Relaxed point defects in Ge3TeSe2 (Pnma)

Each is one defect in a periodic cell, named by the atoms that it adds and removes. Nearby atoms may have rearranged, and its site needn't be the most stable one. Unless it was free, the lattice is the bulk crystal's, which may come from another functional.

One interstitial H atom (Ge36HSe24Te12, charge +1), loosely relaxed in r2SCAN+rVV10:
73
Lattice="11.2922 0 0 0 11.7479 0 0 0 13.7296" pbc="T T T"
Se 7.238 2.949 0.076
Se 7.229 6.869 0.072
Se 7.24 10.786 0.074
Ge 1.594 4.919 0.437
Ge 1.592 8.801 0.434
Ge 1.979 0.977 0.854
Ge 7.116 0.994 1.766
Ge 7.09 4.91 1.758
Ge 7.09 8.831 1.758
Se 1.811 6.865 2.129
Se 1.878 2.935 2.231
Se 1.896 10.783 2.244
Te 9.823 0.984 2.298
Te 9.801 4.899 2.283
Te 9.804 8.826 2.28
Ge 4.296 6.884 2.673
Ge 4.43 2.958 2.799
Ge 4.432 10.784 2.804
Ge 9.932 2.951 4.196
Ge 9.955 6.865 4.174
Ge 9.938 10.771 4.196
Se 7.431 2.952 4.628
Te 4.085 4.95 4.598
Se 7.451 6.871 4.619
Te 4.049 8.806 4.609
Se 7.433 10.78 4.629
Te 4.122 1.004 4.683
Ge 1.372 0.996 5.206
Ge 1.349 4.93 5.196
Ge 1.308 8.822 5.234
Ge 7.201 0.994 6.319
Ge 7.194 4.924 6.306
Ge 7.196 8.817 6.303
Se 9.694 0.986 6.892
Se 1.58 2.972 6.864
Se 9.682 4.903 6.892
Se 1.588 6.87 6.884
Se 9.685 8.819 6.902
Se 1.584 10.79 6.895
Ge 4.081 2.968 7.431
Ge 4.096 10.77 7.439
Ge 4.107 6.869 7.475
Ge 9.866 2.948 8.577
Ge 9.871 6.856 8.581
Ge 9.864 10.78 8.583
Se 3.834 1 9.094
Te 7.149 2.946 9.129
Se 3.79 4.917 9.135
Te 7.149 6.861 9.135
Se 3.822 8.827 9.143
Te 7.148 10.775 9.134
Ge 1.327 1.006 9.484
Ge 1.302 8.819 9.532
Ge 1.277 4.924 9.562
Ge 6.966 0.992 11.027
Ge 6.965 4.904 11.028
Ge 6.967 8.82 11.034
Te 1.478 2.944 11.424
Te 1.469 10.799 11.395
Se 9.449 1.005 11.504
Se 9.451 4.915 11.513
Te 1.474 6.881 11.479
Se 9.452 8.833 11.507
Ge 4.19 3.014 11.874
Ge 4.215 6.86 11.927
Ge 4.175 10.713 11.86
Ge 9.702 2.964 13.194
Ge 9.696 6.878 13.192
Ge 9.705 10.793 13.187
H 0.795 0.98 13.637
Se 4.135 0.987 13.565
Se 4.062 4.905 13.62
Se 4.06 8.831 13.604

One interstitial H atom (Ge36HSe24Te12, charge -1), loosely relaxed in r2SCAN+rVV10:
73
Lattice="11.2922 0 0 0 11.7479 0 0 0 13.7296" pbc="T T T"
Se 7.305 2.955 0.062
Se 7.293 6.882 0.05
Se 7.302 10.802 0.07
Ge 1.654 4.84 0.306
Ge 1.638 8.87 0.346
Ge 1.586 0.995 0.481
Ge 7.096 4.923 1.733
Ge 7.098 8.844 1.741
Ge 7.097 1.008 1.757
Se 1.886 6.852 1.871
Se 1.806 2.97 2.134
Se 1.814 10.771 2.145
Te 9.802 1.003 2.33
Te 9.803 4.929 2.309
Te 9.804 8.829 2.315
Ge 4.341 6.883 2.55
Ge 4.265 2.967 2.694
Ge 4.271 10.8 2.693
Ge 9.963 2.975 4.226
Ge 9.886 6.877 4.219
Ge 9.963 10.787 4.234
H 1.525 6.887 4.296
Te 4.066 4.988 4.519
Te 4.05 8.776 4.522
Te 4.082 1.008 4.599
Se 7.44 2.976 4.633
Se 7.438 10.791 4.637
Se 7.399 6.883 4.651
Ge 1.38 5.267 5.115
Ge 1.363 8.447 5.086
Ge 1.377 1.008 5.327
Ge 7.154 1.014 6.295
Ge 7.167 4.918 6.328
Ge 7.163 8.856 6.333
Se 9.671 1.002 6.884
Se 1.629 2.957 6.93
Se 9.664 4.919 6.91
Se 9.656 8.827 6.911
Se 1.58 10.846 6.988
Se 1.598 6.878 7.082
Ge 4.084 2.957 7.409
Ge 4.052 10.808 7.404
Ge 4.124 6.876 7.493
Ge 9.917 2.956 8.574
Ge 9.882 6.877 8.59
Ge 9.915 10.796 8.568
Se 3.929 1.007 9.109
Se 3.882 4.91 9.149
Se 3.889 8.855 9.138
Te 7.202 10.795 9.142
Te 7.206 2.959 9.154
Te 7.173 6.876 9.167
Ge 1.403 1.005 9.327
Ge 1.369 4.892 9.529
Ge 1.374 8.875 9.508
Ge 7.002 1.001 11.046
Ge 7.01 4.908 11.063
Ge 7 8.854 11.05
Te 1.52 2.924 11.392
Te 1.514 6.889 11.424
Te 1.521 10.849 11.362
Se 9.502 1.008 11.508
Se 9.508 4.925 11.507
Se 9.5 8.849 11.504
Ge 4.231 2.909 11.886
Ge 4.227 6.887 11.882
Ge 4.223 10.848 11.875
Ge 9.791 2.962 13.182
Ge 9.776 6.892 13.181
Ge 9.787 10.806 13.183
Se 4.127 4.878 13.547
Se 4.106 8.878 13.548
Se 4.068 1.001 13.622
